Relaxed point defects in WRe4C3 (P63/mmc)

Each is one defect in a periodic cell, named by the atoms that it adds and removes. Nearby atoms may have rearranged, and its site needn't be the most stable one. Unless it was free, the lattice is the bulk crystal's, which may come from another functional.

Cu in place of one W atom (C54CuRe72W17), relaxed in r2SCAN:
144
Lattice="-8.5676 0 0 4.2838 -7.4197 0 0 0 25.497" pbc="T T T"
W -2.843 -4.924 0
W 2.843 -4.924 0
W -4.284 -2.473 0.003
W -1.441 -2.496 0
W 1.441 -2.496 0
W -5.685 0 0
W -2.882 0 0
Cu 0 0 0
C -1.433 -5.774 1.481
C 1.433 -5.774 1.481
C -4.284 -5.734 1.483
C -5.706 -3.294 1.482
C -2.861 -3.294 1.482
C 0 -3.292 1.481
C -7.108 -0.843 1.483
C -4.284 -0.831 1.482
C -1.46 -0.843 1.483
Re -5.708 -4.947 2.826
Re -2.859 -4.947 2.826
Re 0 -4.946 2.832
Re -7.138 -2.47 2.826
Re -4.284 -2.473 2.836
Re -1.43 -2.47 2.826
Re -5.713 -0.003 2.826
Re -2.854 -0.003 2.826
Re 0 0 2.766
Re -4.284 -5.775 4.968
Re -1.431 -5.773 4.979
Re 1.431 -5.773 4.979
Re -5.712 -3.298 4.974
Re -2.855 -3.298 4.974
Re 0 -3.294 4.979
Re -7.143 -0.823 4.968
Re -4.284 -0.824 4.974
Re -1.425 -0.823 4.968
C -2.857 -4.948 6.363
C 0 -4.946 6.375
C 2.857 -4.948 6.363
C -4.284 -2.473 6.374
C -1.427 -2.472 6.363
C 1.427 -2.472 6.363
C -5.714 0 6.363
C -2.854 0 6.363
C 0 0 6.369
Re -4.284 -5.773 7.767
Re -1.428 -5.771 7.771
Re 1.428 -5.771 7.771
Re -5.712 -3.298 7.766
Re -2.856 -3.298 7.766
Re 0 -3.297 7.771
Re -7.141 -0.824 7.767
Re -4.284 -0.824 7.766
Re -1.427 -0.824 7.767
Re -2.856 -4.946 9.91
Re 0 -4.946 9.913
Re 2.856 -4.946 9.91
Re -4.284 -2.473 9.909
Re -1.428 -2.473 9.91
Re 1.428 -2.473 9.91
Re -5.711 0 9.91
Re -2.856 0 9.91
Re 0 0 9.911
C -4.284 -5.772 11.262
C -1.428 -5.771 11.263
C 1.428 -5.771 11.263
C -5.711 -3.297 11.262
C -2.857 -3.297 11.262
C 0 -3.298 11.263
C -7.141 -0.824 11.262
C -4.284 -0.825 11.262
C -1.427 -0.824 11.262
W -2.856 -4.947 12.748
W 2.856 -4.947 12.748
W -4.284 -2.473 12.745
W -1.428 -2.473 12.748
W 1.428 -2.473 12.748
W -5.712 0 12.748
W -2.855 0 12.748
W 0 0 12.748
W 0 -4.946 12.751
C -2.857 -6.596 14.235
C 0 -6.594 14.235
C 2.857 -6.596 14.235
C -4.284 -4.122 14.234
C -1.427 -4.123 14.235
C 1.427 -4.123 14.235
C -5.712 -1.649 14.234
C -2.856 -1.649 14.234
C 0 -1.648 14.235
Re -2.856 -4.946 15.587
Re 0 -4.946 15.588
Re 2.856 -4.946 15.587
Re -4.284 -2.473 15.584
Re -1.428 -2.474 15.587
Re 1.428 -2.474 15.587
Re -5.711 0 15.587
Re -2.856 0 15.587
Re 0 0 15.586
Re -2.857 -6.596 17.73
Re 0 -6.596 17.731
Re 2.857 -6.596 17.73
Re -4.284 -4.122 17.726
Re -1.428 -4.122 17.731
Re 1.428 -4.122 17.731
Re -5.712 -1.649 17.726
Re -2.856 -1.649 17.726
Re 0 -1.647 17.73
C -2.856 -4.948 19.134
C 0 -4.946 19.122
C 2.856 -4.948 19.134
C -4.284 -2.473 19.122
C -1.427 -2.472 19.134
C 1.427 -2.472 19.134
C -5.714 0 19.134
C -2.854 0 19.134
C 0 0 19.128
Re -2.859 -6.597 20.529
Re 0 -6.596 20.523
Re 2.859 -6.597 20.529
Re -4.284 -4.126 20.518
Re -1.429 -4.122 20.523
Re 1.429 -4.122 20.523
Re -5.715 -1.647 20.518
Re -2.853 -1.647 20.518
Re 0 -1.645 20.529
Re -1.43 -7.417 22.671
Re 1.43 -7.417 22.671
Re -2.854 -4.949 22.671
Re 0 -4.946 22.661
Re 2.854 -4.949 22.671
Re -4.284 -2.473 22.665
Re -1.425 -2.473 22.671
Re 1.425 -2.473 22.671
Re 0 0 22.731
C -2.824 -6.577 24.014
C 0 -6.589 24.015
C 2.824 -6.577 24.014
C -4.284 -4.128 24.016
C -1.422 -4.125 24.015
C 1.422 -4.125 24.015
C 0 -1.685 24.014
C -5.717 -1.646 24.016
C -2.851 -1.646 24.016
W 0 -4.946 25.494

Cu in place of one Re atom (C54CuRe71W18), relaxed in r2SCAN:
144
Lattice="-8.5676 0 0 4.2838 -7.4197 0 0 0 25.497" pbc="T T T"
W -1.431 -7.418 0.002
W 1.431 -7.418 0.002
W 0 -4.943 -0.002
W -4.284 -2.477 0.002
W -1.425 -2.475 -0.002
W 1.425 -2.475 -0.002
C -4.284 -5.771 1.476
C -1.432 -5.764 1.489
C 1.432 -5.764 1.489
C -5.716 -3.305 1.489
C -2.851 -3.305 1.489
C 0 -3.298 1.486
C -7.148 -0.825 1.489
C -4.284 -0.824 1.495
C -1.42 -0.825 1.489
Re -4.284 -7.418 2.82
Re -1.435 -7.416 2.838
Re 1.435 -7.416 2.838
Re -5.71 -4.947 2.82
Re -2.857 -4.947 2.82
Re 0 -4.942 2.832
Re -4.284 -2.482 2.838
Re -1.424 -2.476 2.832
Re 1.424 -2.476 2.832
Cu -4.284 -5.771 4.965
Re -1.411 -5.771 4.98
Re 1.411 -5.771 4.98
Re -5.72 -3.283 4.98
Re -2.848 -3.283 4.98
Re 0 -3.298 4.976
Re -7.131 -0.839 4.98
Re -4.284 -0.824 4.978
Re -1.437 -0.839 4.98
C -1.43 -7.419 6.374
C 1.43 -7.419 6.374
C -2.816 -4.924 6.419
C 0 -4.938 6.37
C 2.816 -4.924 6.419
C -4.284 -2.476 6.374
C -1.42 -2.478 6.37
C 1.42 -2.478 6.37
C 0 -0.046 6.419
Re -4.284 -5.771 7.689
Re -1.424 -5.768 7.765
Re 1.424 -5.768 7.765
Re -5.716 -3.296 7.765
Re -2.852 -3.296 7.765
Re 0 -3.298 7.772
Re -7.14 -0.829 7.765
Re -4.284 -0.824 7.77
Re -1.427 -0.829 7.765
Re -4.284 -7.417 9.91
Re -1.433 -7.417 9.919
Re 1.433 -7.417 9.919
Re -5.71 -4.948 9.91
Re -2.858 -4.948 9.91
Re 0 -4.944 9.916
Re -4.284 -2.479 9.919
Re -1.426 -2.474 9.916
Re 1.426 -2.474 9.916
C -4.284 -5.771 11.263
C -1.429 -5.768 11.259
C 1.429 -5.768 11.259
C -5.713 -3.3 11.259
C -2.854 -3.3 11.259
C 0 -3.298 11.266
C -7.143 -0.825 11.259
C -4.284 -0.824 11.262
C -1.425 -0.825 11.259
W 0 -4.947 12.75
W -1.428 -2.473 12.75
W 1.428 -2.473 12.75
W -4.284 -7.416 12.751
W -5.709 -4.948 12.751
W -2.859 -4.948 12.751
W -4.284 -2.473 12.752
W -5.711 0 12.752
W -2.856 0 12.752
C -2.856 -6.595 14.234
C 0 -6.596 14.232
C 2.856 -6.595 14.234
C -4.284 -4.123 14.234
C -1.428 -4.122 14.233
C 1.428 -4.122 14.233
C -5.711 -1.648 14.232
C -2.857 -1.648 14.232
C 0 -1.649 14.233
Re -2.855 -4.946 15.586
Re 0 -4.947 15.585
Re 2.855 -4.946 15.586
Re -4.284 -2.473 15.587
Re -1.428 -2.473 15.585
Re 1.428 -2.473 15.585
Re -5.712 0 15.587
Re -2.856 0 15.587
Re 0 -0.001 15.586
Re -2.856 -6.595 17.728
Re 0 -6.595 17.727
Re 2.856 -6.595 17.728
Re -4.284 -4.122 17.728
Re -1.428 -4.122 17.728
Re 1.428 -4.122 17.728
Re -5.712 -1.649 17.727
Re -2.855 -1.649 17.727
Re 0 -1.649 17.728
C -2.856 -4.946 19.123
C 0 -4.947 19.123
C 2.856 -4.946 19.123
C -4.284 -2.473 19.123
C -1.428 -2.473 19.123
C 1.428 -2.473 19.123
C -5.712 0 19.123
C -2.856 0 19.123
C 0 0 19.123
Re -2.855 -6.596 20.519
Re 0 -6.596 20.518
Re 2.855 -6.596 20.519
Re -4.284 -4.121 20.519
Re -1.428 -4.122 20.518
Re 1.428 -4.122 20.518
Re -5.712 -1.649 20.518
Re -2.856 -1.649 20.518
Re 0 -1.648 20.518
Re -2.856 -4.946 22.66
Re 0 -4.947 22.661
Re 2.856 -4.946 22.66
Re -7.139 -2.473 22.661
Re -4.284 -2.472 22.662
Re -1.429 -2.473 22.661
Re -5.71 -0.001 22.662
Re -2.857 -0.001 22.662
Re 0 0 22.66
C -2.856 -6.595 24.012
C 0 -6.596 24.017
C 2.856 -6.595 24.012
C -4.284 -4.122 24.012
C -1.427 -4.121 24.009
C 1.427 -4.121 24.009
C 0 -1.65 24.009
C -5.711 -1.648 24.017
C -2.857 -1.648 24.017
W -4.284 -7.417 25.494
W -5.71 -4.948 25.494
W -2.858 -4.948 25.494

Cu in place of one C atom (C53CuRe72W18), relaxed in r2SCAN:
144
Lattice="-8.5676 0 0 4.2838 -7.4197 0 0 0 25.497" pbc="T T T"
W -1.434 -7.414 0
W 1.437 -7.414 0
W -4.282 -2.481 0
Cu -4.282 -5.77 1.382
C -1.442 -5.765 1.49
C 1.445 -5.765 1.49
C -5.707 -3.312 1.49
C -2.858 -3.312 1.49
C 0.002 -3.297 1.504
C -7.15 -0.813 1.49
C -4.282 -0.824 1.491
C -1.414 -0.813 1.49
Re -1.43 -7.417 2.84
Re 1.433 -7.417 2.84
Re 0.002 -4.949 2.839
Re -7.135 -2.47 2.839
Re -4.282 -2.476 2.84
Re -1.429 -2.47 2.839
Re -2.778 -4.901 2.938
Re 2.781 -4.902 2.938
Re 0.002 -0.087 2.938
Re -4.282 -5.77 5.003
Re -1.415 -5.77 5.015
Re 1.418 -5.77 5.015
Re -5.716 -3.287 5.015
Re -2.849 -3.287 5.015
Re 0.002 -3.297 5.003
Re -7.132 -0.833 5.015
Re -4.282 -0.823 5.002
Re -1.432 -0.833 5.015
C -2.851 -4.944 6.397
C 0.002 -4.939 6.4
C 2.855 -4.944 6.397
C -4.282 -2.472 6.393
C -1.421 -2.475 6.4
C 1.424 -2.475 6.4
C -5.709 0.001 6.393
C -2.855 0.001 6.393
C 0.002 -0.002 6.397
Re -4.282 -5.77 7.79
Re -1.427 -5.77 7.794
Re 1.43 -5.77 7.794
Re -5.71 -3.297 7.794
Re -2.855 -3.297 7.794
Re 0.002 -3.297 7.793
Re -7.138 -0.823 7.794
Re -4.282 -0.823 7.795
Re -1.426 -0.823 7.794
Re -4.282 -7.418 9.926
Re -1.427 -7.419 9.926
Re 1.43 -7.419 9.926
Re -5.71 -4.946 9.926
Re -2.854 -4.946 9.926
Re 0.002 -4.945 9.926
Re -7.138 -2.472 9.926
Re -4.282 -2.473 9.926
Re -1.426 -2.472 9.926
C -4.282 -5.77 11.281
C -1.427 -5.769 11.275
C 1.43 -5.769 11.275
C -5.71 -3.297 11.275
C -2.854 -3.297 11.275
C 0.002 -3.297 11.276
C -7.139 -0.823 11.275
C -4.282 -0.823 11.278
C -1.425 -0.823 11.275
W -4.282 -7.418 12.753
W -5.709 -4.946 12.753
W -2.855 -4.946 12.753
W 0.002 -4.945 12.753
W -7.138 -2.473 12.753
W -4.282 -2.472 12.754
W -1.425 -2.473 12.753
W -5.709 0.001 12.754
W -2.855 0.001 12.754
C -2.855 -6.594 14.235
C 0.002 -6.595 14.233
C 2.858 -6.594 14.235
C -4.282 -4.122 14.235
C -1.426 -4.121 14.234
C 1.429 -4.121 14.234
C -5.71 -1.648 14.233
C -2.854 -1.648 14.233
C 0.002 -1.648 14.234
Re -1.426 -7.419 15.582
Re 1.43 -7.419 15.582
Re -5.71 -4.945 15.582
Re -2.854 -4.945 15.582
Re 0.002 -4.946 15.582
Re -7.138 -2.472 15.582
Re -4.282 -2.472 15.582
Re -1.426 -2.472 15.582
Re -8.566 0.001 15.582
Re -2.854 -6.594 17.719
Re 0.002 -6.594 17.719
Re 2.858 -6.594 17.719
Re -4.282 -4.121 17.719
Re -1.425 -4.121 17.717
Re 1.429 -4.121 17.717
Re -5.71 -1.648 17.719
Re -2.854 -1.648 17.719
Re 0.002 -1.649 17.717
C -4.282 -7.417 19.107
C -1.426 -7.419 19.109
C 1.429 -7.419 19.109
C -5.709 -4.946 19.107
C -2.855 -4.946 19.107
C 0.002 -4.947 19.11
C -7.136 -2.471 19.11
C -4.282 -2.472 19.109
C -1.428 -2.471 19.11
Re -2.854 -6.595 20.503
Re 0.002 -6.596 20.503
Re 2.857 -6.595 20.503
Re -4.282 -4.121 20.503
Re -1.429 -4.123 20.499
Re 1.433 -4.123 20.499
Re -5.708 -1.647 20.503
Re -2.856 -1.647 20.503
Re 0.002 -1.645 20.499
Re -4.282 -7.413 22.631
Re -5.705 -4.948 22.631
Re -2.859 -4.948 22.631
Re 0.002 -4.946 22.628
Re -7.137 -2.472 22.628
Re -4.282 -2.47 22.65
Re -1.427 -2.472 22.628
Re -5.708 0 22.65
Re -2.856 0 22.65
C -2.848 -6.598 24.002
C 0.002 -6.592 23.995
C 2.851 -6.598 24.002
C -4.282 -4.114 24.002
C -1.406 -4.11 23.954
C 1.41 -4.11 23.954
C 0.002 -1.671 23.954
C -5.712 -1.649 23.995
C -2.852 -1.649 23.995
W -2.714 -4.865 25.401
W 2.717 -4.865 25.401
W 0.001 -0.161 25.401
W 0.002 -4.946 25.486
W -7.137 -2.472 25.486
W -1.427 -2.472 25.486
